Relaxed structures from a DFT study of the C vacancy at the Si core of the basal 30° Shockley partial in SiC (P63mc)

They can include metastable forms and reference structures, such as a clean host or a free molecule. Learned potentials proposed many of the starting structures, and made any amorphous part.

The defect in the dipole's cell (C447Si448), relaxed in r2SCAN:
895
Lattice="19.1785 -20.1684 -0.681 18.2296 20.1684 0.7312 0 0 12.3107" pbc="T T T"
Si 11.868 0.265 0.047
Si 17.146 0.309 0.033
Si 20.809 -12.237 0.099
Si 20.818 -2.199 0.138
C 15.396 -0.333 0.088
C 17.267 -17.962 0.182
Si 20.83 -17.335 0.183
C 20.875 -15.444 0.223
Si 19.096 -14.831 0.236
C 19.088 -12.954 0.248
C 20.899 -5.348 0.248
Si 19.109 -4.732 0.233
C 19.053 -2.836 0.162
C 24.433 -2.795 0.193
Si 15.495 -2.224 0.194
Si 26.21 -2.134 0.203
C 15.55 -15.439 0.276
C 24.489 -12.916 0.313
Si 15.585 -12.293 0.312
C 15.61 -10.409 0.318
Si 17.397 -9.783 0.289
C 17.372 -7.892 0.292
Si 15.592 -7.267 0.298
Si 20.932 -7.236 0.304
C 15.569 -5.382 0.273
Si 13.788 -4.759 0.311
Si 24.476 -4.689 0.29
C 13.745 -2.866 0.276
Si 10.251 -2.318 0.337
C 13.806 -12.905 0.356
Si 26.28 -12.302 0.366
C 10.262 -10.391 0.423
C 26.277 -10.397 0.406
Si 12.043 -9.775 0.37
C 12.038 -7.894 0.353
C 22.73 -7.8 0.354
Si 10.257 -7.286 0.415
Si 26.285 -7.206 0.408
C 10.253 -5.414 0.42
C 26.282 -5.295 0.37
Si 28.064 -9.765 0.462
Si 22.638 -9.67 0.509
C 28.066 -7.853 0.488
Si 8.482 -4.784 0.495
Si 29.895 -4.698 0.55
C 8.488 -2.906 0.535
C 31.673 -5.351 0.601
C 29.94 -2.801 0.607
Si 4.998 -2.221 0.649
Si 8.665 0.25 0.592
C 3.22 -2.845 0.664
Si 31.753 -2.192 0.69
C 5.072 -0.326 0.746
C 31.88 -0.298 0.834
Si 3.323 0.313 0.773
Si 35.42 0.318 0.832
Si 30.142 0.344 0.908
C 3.421 2.204 0.867
Si 7.045 2.792 0.936
C 8.843 2.118 0.989
C 30.202 2.242 1.02
Si 33.738 2.842 0.954
C 7.082 4.691 0.995
Si 5.295 5.348 0.959
Si 28.48 2.972 1.138
Si 10.694 5.298 1.125
Si 32.016 5.373 1.061
C 10.686 7.213 1.13
C 28.49 4.828 1.159
Si 26.71 5.422 1.238
C 26.709 7.299 1.229
Si 12.469 7.853 1.211
Si 28.489 7.905 1.168
C 12.462 9.754 1.223
Si 24.928 10.4 1.225
C 24.931 12.281 1.221
C 24.998 2.255 1.315
C 12.495 4.684 1.262
C 23.182 4.754 1.322
Si 16.076 5.349 1.33
Si 21.403 5.373 1.344
C 16.051 7.245 1.287
C 21.384 7.265 1.31
Si 17.827 7.876 1.307
Si 23.154 7.897 1.284
C 17.817 9.765 1.295
C 23.151 9.777 1.265
Si 14.247 10.389 1.266
Si 19.596 10.399 1.293
C 14.252 12.29 1.285
C 19.604 12.292 1.3
Si 12.472 12.923 1.254
Si 17.828 12.914 1.309
Si 23.16 12.909 1.269
C 17.853 14.804 1.339
C 23.175 14.792 1.3
Si 16.081 15.437 1.34
Si 21.411 15.431 1.336
Si 25.074 0.355 1.439
C 14.34 2.188 1.424
C 19.706 2.216 1.43
Si 12.523 2.786 1.356
Si 17.917 2.836 1.429
Si 23.223 2.866 1.373
C 17.864 4.726 1.361
C 16.132 17.332 1.399
Si 17.922 17.962 1.415
C 23.343 -0.294 1.531
Si 19.807 0.321 1.538
C 18.002 19.857 1.49
C 18.06 -0.322 1.578
Si 14.453 0.296 1.601
C 19.929 -17.959 1.709
Si 18.163 -17.333 1.73
Si 21.768 -14.769 1.75
C 21.768 -12.815 1.734
C 16.395 -2.847 1.734
C 21.731 -2.818 1.701
Si 18.152 -2.211 1.689
Si 23.503 -2.177 1.697
C 12.664 -0.353 1.695
C 18.212 -15.447 1.781
Si 16.449 -14.804 1.81
C 16.482 -12.906 1.839
Si 18.273 -12.286 1.804
Si 23.588 -12.264 1.837
C 18.384 -10.395 1.78
Si 20.242 -9.685 1.84
C 14.702 -7.884 1.843
Si 18.258 -7.248 1.822
C 18.229 -5.361 1.784
C 23.589 -5.314 1.84
Si 16.446 -4.74 1.794
Si 21.786 -4.712 1.786
C 27.208 -2.718 1.823
Si 12.831 -2.236 1.807
Si 12.927 -12.275 1.906
C 12.938 -10.398 1.899
C 23.641 -10.376 1.932
Si 14.717 -9.774 1.855
Si 25.408 -9.746 1.945
C 20.048 -7.82 1.856
C 25.398 -7.836 1.943
Si 12.92 -7.268 1.88
Si 23.615 -7.201 1.894
C 12.899 -5.381 1.866
Si 11.118 -4.759 1.942
Si 27.193 -4.651 1.914
Si 9.368 -9.774 1.97
C 9.365 -7.898 1.959
Si 7.592 -7.276 2.02
Si 28.966 -7.222 2.044
C 7.6 -5.4 2.044
C 11.069 -2.833 1.95
C 28.976 -5.316 2.059
Si 5.84 -4.749 2.104
Si 7.665 -2.257 2.116
Si 29.052 -2.158 2.147
Si 32.581 -4.723 2.163
C 5.876 -2.855 2.162
C 32.632 -2.826 2.228
Si 2.348 -2.208 2.213
C 7.823 -0.363 2.195
Si 34.431 -2.203 2.265
C 2.419 -0.313 2.289
Si 0.666 0.318 2.31
Si 6.021 0.293 2.275
Si 27.636 0.552 2.347
C 34.52 -0.308 2.361
Si 32.762 0.328 2.398
C 6.116 2.185 2.442
Si 4.332 2.835 2.422
C 29.274 -0.292 2.454
C 32.843 2.217 2.489
C 4.374 4.739 2.477
Si 9.778 2.729 2.62
Si 31.092 2.861 2.561
C 9.786 4.648 2.627
C 31.125 4.75 2.607
Si 7.995 5.314 2.56
C 8.001 7.226 2.589
C 27.62 2.371 2.702
Si 29.37 5.419 2.689
C 29.379 7.296 2.698
Si 9.787 7.852 2.659
C 9.784 9.758 2.69
Si 25.851 2.92 2.824
C 25.827 4.793 2.796
Si 13.393 5.329 2.803
Si 24.054 5.398 2.844
C 13.372 7.231 2.765
C 24.043 7.283 2.82
Si 15.152 7.865 2.815
Si 20.493 7.885 2.847
Si 25.819 7.904 2.775
C 15.142 9.758 2.811
C 20.486 9.771 2.83
C 25.818 9.778 2.756
Si 11.567 10.393 2.753
Si 16.924 10.394 2.831
Si 22.263 10.403 2.809
C 11.569 12.301 2.779
C 16.932 12.291 2.844
C 22.268 12.291 2.81
Si 15.152 12.914 2.834
Si 20.496 12.915 2.839
C 11.605 2.136 2.897
C 22.355 2.232 2.932
C 15.189 4.713 2.87
C 20.526 4.737 2.895
Si 18.744 5.361 2.892
C 18.72 7.255 2.852
C 15.178 14.807 2.864
C 20.517 14.801 2.869
Si 18.75 15.435 2.887
C 18.795 17.329 2.943
C 26.056 -0.243 2.992
C 17.037 2.205 2.978
Si 15.238 2.823 2.952
Si 20.576 2.848 2.955
C 15.405 -0.335 3.134
C 20.7 -0.31 3.098
Si 17.15 0.31 3.091
Si 22.446 0.338 3.05
C 19.052 -2.832 3.244
Si 20.816 -2.196 3.22
C 17.267 -17.96 3.259
Si 20.836 -17.321 3.253
C 15.553 -15.433 3.349
C 20.888 -15.419 3.296
Si 19.111 -14.803 3.319
C 19.143 -12.907 3.346
Si 20.921 -12.264 3.336
Si 17.429 -9.77 3.344
C 15.569 -5.379 3.346
C 20.904 -5.337 3.338
Si 19.108 -4.725 3.314
C 13.745 -2.869 3.333
C 24.451 -2.778 3.273
Si 15.494 -2.223 3.26
Si 26.239 -2.112 3.288
Si 11.792 0.255 3.296
C 13.814 -12.901 3.431
C 24.483 -12.913 3.383
Si 15.596 -12.287 3.384
Si 26.281 -12.302 3.441
C 15.632 -10.403 3.374
C 20.967 -10.383 3.42
Si 12.044 -9.775 3.443
C 12.038 -7.893 3.429
C 17.377 -7.88 3.358
C 22.717 -7.85 3.421
Si 15.593 -7.265 3.372
Si 20.933 -7.22 3.392
C 26.286 -5.293 3.449
Si 13.788 -4.76 3.383
Si 24.485 -4.677 3.374
C 10.261 -10.389 3.5
C 26.297 -10.398 3.487
Si 22.743 -9.753 3.457
Si 28.076 -9.765 3.545
Si 10.257 -7.287 3.482
Si 26.292 -7.204 3.488
C 10.251 -5.416 3.49
C 28.071 -7.852 3.567
Si 8.479 -4.79 3.583
Si 29.894 -4.699 3.633
C 8.475 -2.916 3.645
Si 10.23 -2.316 3.597
C 31.672 -5.351 3.679
C 3.221 -2.843 3.735
C 29.936 -2.803 3.697
Si 5 -2.219 3.718
Si 31.748 -2.188 3.775
C 5.081 -0.323 3.79
Si 3.327 0.317 3.829
Si 8.592 0.264 3.841
C 31.86 -0.294 3.93
Si 35.421 0.319 3.91
C 3.424 2.209 3.941
Si 30.102 0.352 4.003
Si 7.031 2.808 4.021
Si 33.738 2.845 4.029
Si 5.289 5.355 4.035
C 8.808 2.141 4.085
C 30.204 2.24 4.104
C 7.073 4.701 4.073
Si 32.02 5.376 4.137
C 10.217 -0.506 4.159
Si 28.474 2.929 4.225
C 28.486 4.804 4.24
Si 10.696 5.299 4.199
C 10.686 7.213 4.206
Si 28.489 7.907 4.245
C 12.5 4.689 4.332
Si 26.712 5.416 4.316
C 26.711 7.296 4.306
Si 12.47 7.853 4.289
C 12.462 9.754 4.301
C 23.15 9.777 4.342
Si 14.247 10.389 4.344
Si 24.928 10.401 4.302
C 24.931 12.282 4.298
Si 12.472 12.923 4.332
Si 23.16 12.91 4.344
C 24.997 2.264 4.389
Si 12.535 2.796 4.427
Si 23.223 2.868 4.448
C 17.863 4.725 4.439
C 23.181 4.755 4.399
Si 16.074 5.348 4.409
Si 21.403 5.374 4.421
C 16.05 7.245 4.365
C 21.383 7.266 4.388
Si 17.826 7.875 4.385
Si 23.154 7.898 4.361
C 17.817 9.765 4.373
Si 19.596 10.399 4.371
C 14.253 12.29 4.363
C 19.604 12.292 4.378
Si 17.827 12.914 4.387
C 17.853 14.804 4.418
C 23.176 14.793 4.372
Si 16.081 15.437 4.417
Si 21.411 15.432 4.411
Si 25.113 0.373 4.5
C 14.356 2.191 4.497
C 19.703 2.216 4.51
Si 17.914 2.835 4.508
C 16.133 17.332 4.476
Si 17.922 17.963 4.492
C 23.363 -0.284 4.592
Si 19.797 0.32 4.619
C 18.002 19.858 4.568
C 18.042 -0.32 4.659
Si 14.537 0.297 4.664
C 19.934 -17.955 4.781
Si 18.166 -17.33 4.803
C 16.385 -2.844 4.813
C 21.737 -2.813 4.78
Si 18.145 -2.209 4.769
Si 23.508 -2.167 4.772
C 12.848 -0.367 4.752
C 18.214 -15.439 4.853
Si 16.446 -14.805 4.888
Si 21.787 -14.804 4.854
C 16.474 -12.912 4.917
C 21.816 -12.908 4.872
Si 18.255 -12.289 4.892
Si 23.605 -12.289 4.93
C 18.274 -10.4 4.902
Si 14.727 -9.778 4.925
Si 20.048 -9.758 4.926
C 14.714 -7.895 4.918
C 20.037 -7.864 4.92
Si 18.254 -7.251 4.897
C 12.932 -5.42 4.943
C 18.226 -5.363 4.862
C 23.588 -5.327 4.911
Si 16.44 -4.739 4.872
Si 21.79 -4.707 4.869
C 27.199 -2.728 4.905
Si 12.876 -2.262 4.881
Si 12.929 -12.274 4.979
C 12.942 -10.396 4.97
C 23.626 -10.392 4.989
Si 9.368 -9.77 5.047
Si 25.404 -9.755 5.018
C 9.368 -7.89 5.037
C 25.394 -7.842 5.016
Si 12.937 -7.288 4.956
Si 23.605 -7.222 4.961
Si 11.158 -4.838 5.016
Si 27.191 -4.654 4.994
C 11.169 -3.009 5.019
Si 7.591 -7.277 5.099
Si 28.967 -7.224 5.123
C 7.592 -5.404 5.124
C 28.975 -5.32 5.139
Si 5.83 -4.755 5.182
Si 32.583 -4.725 5.24
C 5.844 -2.868 5.241
Si 7.603 -2.25 5.198
Si 29.023 -2.147 5.227
C 32.637 -2.829 5.304
Si 2.355 -2.208 5.29
Si 34.433 -2.203 5.341
C 7.614 -0.356 5.295
C 2.438 -0.311 5.365
C 34.526 -0.309 5.435
Si 0.675 0.32 5.384
Si 5.928 0.305 5.367
C 29.162 -0.262 5.515
Si 32.773 0.33 5.466
C 6.098 2.191 5.522
Si 4.331 2.836 5.504
C 32.847 2.22 5.564
Si 31.095 2.863 5.633
C 4.384 4.725 5.558
Si 7.997 5.313 5.636
Si 9.797 2.742 5.687
C 9.792 4.655 5.704
C 31.126 4.752 5.682
C 8.001 7.225 5.667
Si 9.788 7.851 5.737
C 27.59 2.373 5.775
Si 29.372 5.422 5.757
C 13.37 7.229 5.845
C 29.38 7.298 5.771
C 9.788 9.757 5.772
C 25.818 9.78 5.832
Si 11.569 10.393 5.833
C 10.244 -0.515 5.9
Si 25.836 2.93 5.899
C 25.821 4.799 5.875
Si 13.39 5.326 5.884
Si 24.05 5.402 5.922
C 18.72 7.255 5.93
C 24.042 7.286 5.897
Si 15.151 7.865 5.893
Si 20.493 7.885 5.925
Si 25.818 7.905 5.851
C 15.141 9.758 5.889
C 20.486 9.771 5.908
Si 16.924 10.393 5.909
Si 22.263 10.403 5.886
C 11.57 12.3 5.857
C 16.931 12.29 5.922
C 22.27 12.292 5.888
Si 15.152 12.914 5.912
Si 20.497 12.915 5.916
C 15.179 14.806 5.941
C 20.519 14.802 5.947
C 25.947 -0.283 6.049
C 11.636 2.154 5.957
C 22.359 2.231 6.009
Si 15.234 2.822 6.033
Si 20.577 2.848 6.032
C 15.187 4.712 5.951
C 20.527 4.736 5.972
Si 18.745 5.361 5.969
Si 18.751 15.436 5.965
C 18.799 17.331 6.02
Si 22.457 0.337 6.118
Si 27.589 0.555 6.141
C 17.034 2.205 6.06
C 15.396 -0.331 6.245
C 20.707 -0.311 6.171
Si 11.868 0.265 6.203
Si 17.146 0.31 6.19
C 17.268 -17.959 6.334
Si 20.833 -17.334 6.336
C 19.054 -2.835 6.319
Si 20.819 -2.199 6.298
C 15.55 -15.437 6.426
C 20.884 -15.445 6.381
Si 19.111 -14.812 6.397
C 19.14 -12.917 6.424
Si 20.924 -12.291 6.418
Si 17.372 -9.774 6.44
C 17.368 -7.882 6.439
C 15.566 -5.378 6.427
C 20.9 -5.353 6.411
Si 19.108 -4.73 6.391
C 13.744 -2.864 6.432
C 24.434 -2.797 6.351
Si 15.493 -2.221 6.351
Si 26.21 -2.135 6.36
C 13.805 -12.905 6.509
C 24.5 -12.926 6.471
Si 15.585 -12.291 6.464
C 15.597 -10.406 6.466
C 20.935 -10.399 6.458
Si 12.043 -9.775 6.52
Si 22.715 -9.761 6.508
C 12.039 -7.893 6.507
C 22.709 -7.859 6.494
Si 15.588 -7.263 6.451
Si 20.923 -7.243 6.46
C 26.283 -5.297 6.528
Si 13.786 -4.757 6.466
Si 24.476 -4.693 6.45
Si 10.251 -2.318 6.492
C 10.261 -10.39 6.575
C 26.289 -10.401 6.564
Si 28.069 -9.767 6.623
C 28.068 -7.854 6.645
Si 10.257 -7.286 6.569
Si 26.287 -7.209 6.565
C 10.253 -5.414 6.575
Si 8.482 -4.785 6.65
Si 29.896 -4.699 6.706
C 8.488 -2.906 6.69
Si 8.666 0.248 6.747
C 31.673 -5.351 6.757
C 3.22 -2.844 6.818
C 29.94 -2.801 6.763
Si 4.999 -2.221 6.804
Si 31.753 -2.193 6.846
C 5.073 -0.327 6.901
Si 3.324 0.313 6.928
C 31.879 -0.298 6.988
Si 35.42 0.319 6.985
C 3.424 2.203 7.022
Si 30.142 0.344 7.063
C 8.845 2.116 7.144
Si 7.048 2.789 7.092
Si 33.738 2.843 7.106
Si 5.3 5.339 7.116
C 30.201 2.242 7.174
C 7.087 4.687 7.151
Si 32.016 5.373 7.215
Si 7.108 7.863 7.204
Si 28.479 2.972 7.293
C 28.489 4.828 7.312
Si 10.694 5.298 7.281
C 10.684 7.213 7.287
Si 28.488 7.905 7.321
C 12.494 4.684 7.417
Si 26.71 5.421 7.393
C 16.05 7.246 7.443
C 26.709 7.299 7.383
Si 12.468 7.853 7.368
Si 23.154 7.897 7.439
C 12.46 9.753 7.382
C 23.151 9.777 7.42
Si 14.246 10.389 7.423
Si 19.596 10.399 7.448
Si 24.928 10.4 7.38
C 14.252 12.29 7.442
C 24.931 12.281 7.376
Si 12.472 12.922 7.41
Si 23.16 12.909 7.424
C 24.997 2.253 7.47
Si 12.522 2.786 7.511
Si 23.222 2.866 7.528
C 17.864 4.726 7.516
C 23.181 4.754 7.478
Si 16.075 5.349 7.486
Si 21.403 5.373 7.499
C 21.384 7.265 7.466
Si 17.827 7.876 7.462
C 17.817 9.765 7.45
C 19.604 12.292 7.455
Si 17.828 12.914 7.465
C 17.853 14.804 7.494
C 23.175 14.792 7.455
Si 16.081 15.437 7.495
Si 21.411 15.431 7.491
Si 25.072 0.353 7.594
C 14.339 2.189 7.58
C 19.705 2.216 7.586
Si 17.917 2.837 7.585
C 16.132 17.332 7.554
Si 17.922 17.963 7.568
C 18.003 19.859 7.642
C 18.06 -0.324 7.734
C 23.341 -0.297 7.686
Si 19.806 0.32 7.695
Si 18.153 -2.214 7.847
Si 14.453 0.297 7.758
C 19.928 -17.964 7.861
Si 18.163 -17.334 7.88
C 18.21 -15.446 7.929
Si 21.79 -14.826 7.929
C 21.819 -12.932 7.942
C 18.229 -5.371 7.94
Si 16.446 -4.744 7.95
Si 21.782 -4.729 7.949
C 16.396 -2.85 7.889
C 21.73 -2.829 7.862
Si 23.501 -2.182 7.854
C 12.663 -0.353 7.851
Si 16.442 -14.811 7.964
C 16.466 -12.919 7.993
Si 18.246 -12.298 7.967
Si 23.601 -12.295 8.007
C 18.255 -10.411 7.976
Si 14.701 -9.774 8.007
Si 20.031 -9.776 7.984
C 14.701 -7.883 7.999
C 20.033 -7.882 7.997
Si 12.919 -7.268 8.035
Si 18.253 -7.259 7.977
Si 23.598 -7.232 8.038
C 12.899 -5.381 8.022
C 23.583 -5.336 7.991
C 27.208 -2.72 7.979
Si 12.831 -2.236 7.964
Si 12.92 -12.277 8.057
C 12.927 -10.399 8.05
C 23.604 -10.398 8.057
Si 9.369 -9.774 8.125
Si 25.385 -9.76 8.093
C 9.366 -7.899 8.114
C 25.388 -7.848 8.092
Si 11.117 -4.759 8.098
Si 27.192 -4.653 8.071
C 11.069 -2.833 8.106
Si 7.592 -7.276 8.175
Si 28.964 -7.224 8.201
C 7.6 -5.401 8.199
C 28.976 -5.318 8.215
Si 5.84 -4.75 8.259
Si 32.581 -4.723 8.318
C 5.877 -2.856 8.317
Si 7.666 -2.259 8.271
Si 29.052 -2.159 8.303
C 32.632 -2.826 8.384
Si 2.348 -2.209 8.368
Si 34.431 -2.203 8.42
C 7.826 -0.367 8.35
C 2.419 -0.315 8.444
Si 6.025 0.287 8.431
C 34.52 -0.309 8.514
Si 0.666 0.316 8.463
Si 27.636 0.551 8.502
C 29.274 -0.292 8.609
Si 32.762 0.327 8.552
C 6.124 2.174 8.598
C 32.843 2.216 8.641
Si 4.343 2.818 8.58
C 4.393 4.711 8.637
Si 31.091 2.86 8.714
Si 7.995 5.312 8.717
Si 9.778 2.728 8.776
C 9.787 4.647 8.784
C 31.122 4.748 8.76
Si 29.368 5.418 8.843
C 8 7.225 8.75
Si 9.785 7.851 8.818
C 27.619 2.37 8.857
C 13.372 7.231 8.921
C 29.374 7.295 8.851
Si 25.819 7.904 8.929
C 9.775 9.756 8.854
C 25.818 9.778 8.911
Si 11.562 10.392 8.913
C 11.568 12.3 8.935
Si 25.851 2.919 8.979
C 15.189 4.713 9.026
C 25.827 4.792 8.951
Si 13.393 5.329 8.958
Si 18.744 5.361 9.047
Si 24.054 5.398 9
C 18.72 7.255 9.008
C 24.044 7.283 8.975
Si 15.152 7.865 8.97
Si 20.493 7.885 9.002
C 15.142 9.758 8.967
C 20.486 9.771 8.985
Si 16.924 10.394 8.987
Si 22.263 10.403 8.964
C 16.932 12.29 8.999
C 22.269 12.291 8.965
Si 15.152 12.914 8.989
Si 20.496 12.915 8.994
C 15.178 14.807 9.019
C 20.518 14.801 9.024
Si 18.75 15.435 9.042
C 26.055 -0.245 9.147
C 11.605 2.135 9.053
C 17.037 2.204 9.133
C 22.355 2.23 9.087
Si 15.238 2.823 9.108
Si 20.576 2.848 9.11
C 20.526 4.736 9.05
C 18.795 17.329 9.098
Si 17.15 0.308 9.247
Si 22.445 0.335 9.205
C 15.405 -0.338 9.29
C 20.699 -0.313 9.252
C 17.266 -17.964 9.411
Si 20.832 -17.341 9.412
C 19.053 -2.844 9.4
C 24.451 -2.784 9.425
Si 15.496 -2.228 9.416
Si 20.815 -2.201 9.376
Si 26.238 -2.115 9.442
C 20.881 -15.455 9.457
C 15.546 -15.443 9.501
Si 19.106 -14.823 9.471
C 19.131 -12.929 9.498
Si 15.571 -12.295 9.536
Si 20.924 -12.32 9.469
C 15.583 -10.41 9.537
C 20.931 -10.434 9.493
Si 17.359 -9.783 9.51
C 17.372 -7.892 9.519
Si 15.592 -7.267 9.531
C 15.569 -5.382 9.502
C 20.895 -5.382 9.498
Si 13.788 -4.761 9.54
Si 19.109 -4.744 9.472
Si 24.481 -4.686 9.523
C 13.746 -2.87 9.489
Si 11.792 0.254 9.451
C 13.797 -12.908 9.583
C 24.485 -12.915 9.557
Si 26.275 -12.305 9.605
Si 12.042 -9.776 9.601
Si 22.693 -9.771 9.59
C 12.039 -7.894 9.585
C 22.71 -7.872 9.574
Si 10.257 -7.288 9.638
Si 20.921 -7.289 9.552
Si 26.282 -7.212 9.64
C 10.251 -5.417 9.646
C 26.283 -5.299 9.602
C 10.26 -10.389 9.656
C 26.253 -10.401 9.654
Si 28.052 -9.767 9.706
C 28.063 -7.855 9.722
Si 8.479 -4.791 9.739
C 31.672 -5.351 9.835
Si 29.894 -4.7 9.788
C 8.476 -2.917 9.801
Si 10.23 -2.317 9.753
C 3.221 -2.845 9.89
C 29.936 -2.803 9.852
Si 5 -2.222 9.873
Si 31.749 -2.188 9.93
C 5.082 -0.327 9.945
Si 3.328 0.31 9.985
Si 8.593 0.263 9.996
C 31.86 -0.294 10.085
Si 35.421 0.316 10.063
C 3.426 2.199 10.097
Si 30.102 0.352 10.158
C 8.81 2.14 10.241
Si 7.033 2.804 10.177
Si 33.736 2.84 10.182
C 7.076 4.699 10.231
Si 5.292 5.347 10.198
C 10.218 -0.506 10.315
C 30.204 2.24 10.259
Si 32.013 5.371 10.291
Si 28.474 2.928 10.38
C 28.486 4.803 10.395
Si 10.696 5.298 10.355
C 10.686 7.213 10.363
Si 12.469 7.852 10.445
Si 28.488 7.907 10.4
C 24.997 2.263 10.544
C 12.5 4.688 10.488
Si 26.712 5.416 10.471
C 16.05 7.244 10.521
C 21.384 7.266 10.543
C 26.71 7.295 10.462
Si 17.826 7.875 10.54
Si 23.154 7.898 10.516
C 12.461 9.753 10.458
C 17.817 9.765 10.528
C 23.151 9.777 10.497
Si 14.246 10.389 10.5
Si 19.597 10.399 10.526
Si 24.929 10.4 10.457
C 14.252 12.29 10.519
C 19.604 12.292 10.533
C 24.932 12.282 10.453
Si 12.471 12.922 10.487
Si 17.828 12.914 10.543
Si 23.16 12.909 10.499
C 23.176 14.792 10.528
Si 12.536 2.795 10.582
Si 23.223 2.867 10.603
C 17.863 4.724 10.594
C 23.181 4.755 10.554
Si 16.074 5.347 10.564
Si 21.404 5.374 10.576
C 17.853 14.804 10.573
Si 16.082 15.437 10.573
Si 21.411 15.431 10.566
C 16.133 17.332 10.631
Si 17.923 17.962 10.647
C 23.363 -0.287 10.746
Si 25.113 0.371 10.655
C 14.356 2.19 10.652
C 19.703 2.215 10.665
Si 17.914 2.834 10.663
C 18.003 19.856 10.723
C 18.042 -0.323 10.813
Si 14.537 0.295 10.819
Si 19.797 0.319 10.773
C 19.93 -17.965 10.941
C 21.735 -2.82 10.93
Si 18.146 -2.213 10.923
Si 23.507 -2.172 10.923
C 12.848 -0.368 10.907
Si 18.162 -17.34 10.958
C 18.204 -15.455 11.003
Si 16.434 -14.82 11.04
Si 21.781 -14.83 11.004
C 21.81 -12.948 10.998
Si 18.208 -12.322 11.033
C 18.212 -10.44 11.039
C 18.238 -5.394 11.02
Si 16.448 -4.753 11.028
Si 21.786 -4.717 11.016
C 16.389 -2.853 10.968
Si 12.876 -2.263 11.037
C 16.44 -12.932 11.063
Si 12.925 -12.276 11.138
Si 23.574 -12.288 11.096
C 12.935 -10.398 11.134
Si 20.028 -9.991 11.07
Si 14.717 -9.782 11.092
C 20.061 -7.985 11.116
C 14.713 -7.898 11.078
Si 12.937 -7.289 11.113
Si 18.27 -7.299 11.064
Si 23.603 -7.219 11.111
C 12.932 -5.421 11.099
C 23.586 -5.326 11.059
Si 27.189 -4.656 11.147
C 27.199 -2.729 11.059
C 23.502 -10.387 11.192
Si 9.369 -9.771 11.204
Si 25.343 -9.754 11.196
C 9.368 -7.891 11.193
C 25.383 -7.845 11.173
Si 11.158 -4.839 11.172
C 11.17 -3.009 11.175
Si 7.591 -7.278 11.254
Si 28.964 -7.224 11.277
C 7.592 -5.405 11.279
C 28.974 -5.321 11.293
Si 5.83 -4.756 11.338
Si 32.583 -4.724 11.395
C 5.844 -2.869 11.397
Si 7.603 -2.251 11.353
Si 2.355 -2.21 11.446
Si 29.023 -2.147 11.381
C 32.637 -2.829 11.459
Si 34.434 -2.203 11.497
C 7.614 -0.358 11.45
C 2.437 -0.314 11.521
Si 0.674 0.314 11.542
Si 5.928 0.303 11.522
C 34.527 -0.309 11.59
Si 32.774 0.329 11.622
C 29.162 -0.262 11.67
C 6.099 2.188 11.678
C 32.847 2.218 11.721
Si 4.332 2.83 11.66
C 4.384 4.716 11.716
Si 9.797 2.742 11.843
Si 31.096 2.862 11.79
C 31.126 4.75 11.839
Si 7.997 5.314 11.793
C 8.001 7.226 11.825
C 27.591 2.374 11.93
C 9.792 4.655 11.86
Si 29.371 5.421 11.913
C 29.378 7.297 11.928
Si 9.787 7.85 11.893
C 9.78 9.756 11.925
C 25.821 4.799 12.031
Si 13.391 5.325 12.039
C 13.371 7.228 12
Si 15.152 7.864 12.048
Si 25.819 7.905 12.007
C 15.142 9.758 12.044
C 25.819 9.78 11.989
Si 11.565 10.393 11.987
Si 22.263 10.403 12.042
C 11.568 12.3 12.012
C 22.27 12.292 12.043
C 10.244 -0.515 12.056
C 11.636 2.154 12.112
Si 25.837 2.93 12.054
C 15.187 4.712 12.106
C 20.527 4.736 12.127
Si 18.745 5.36 12.124
Si 24.051 5.402 12.077
C 18.721 7.255 12.085
C 24.042 7.285 12.053
Si 20.494 7.885 12.08
C 20.487 9.771 12.063
Si 16.924 10.393 12.064
C 16.932 12.29 12.077
Si 15.153 12.914 12.067
Si 20.497 12.915 12.072
C 15.179 14.806 12.097
C 20.519 14.802 12.102
Si 18.751 15.435 12.12
C 25.948 -0.282 12.204
C 17.034 2.205 12.215
C 22.359 2.231 12.164
Si 15.235 2.822 12.188
Si 20.578 2.847 12.187
C 18.798 17.33 12.176
C 20.708 -0.311 12.325
Si 22.457 0.337 12.273
Si 27.59 0.555 12.296
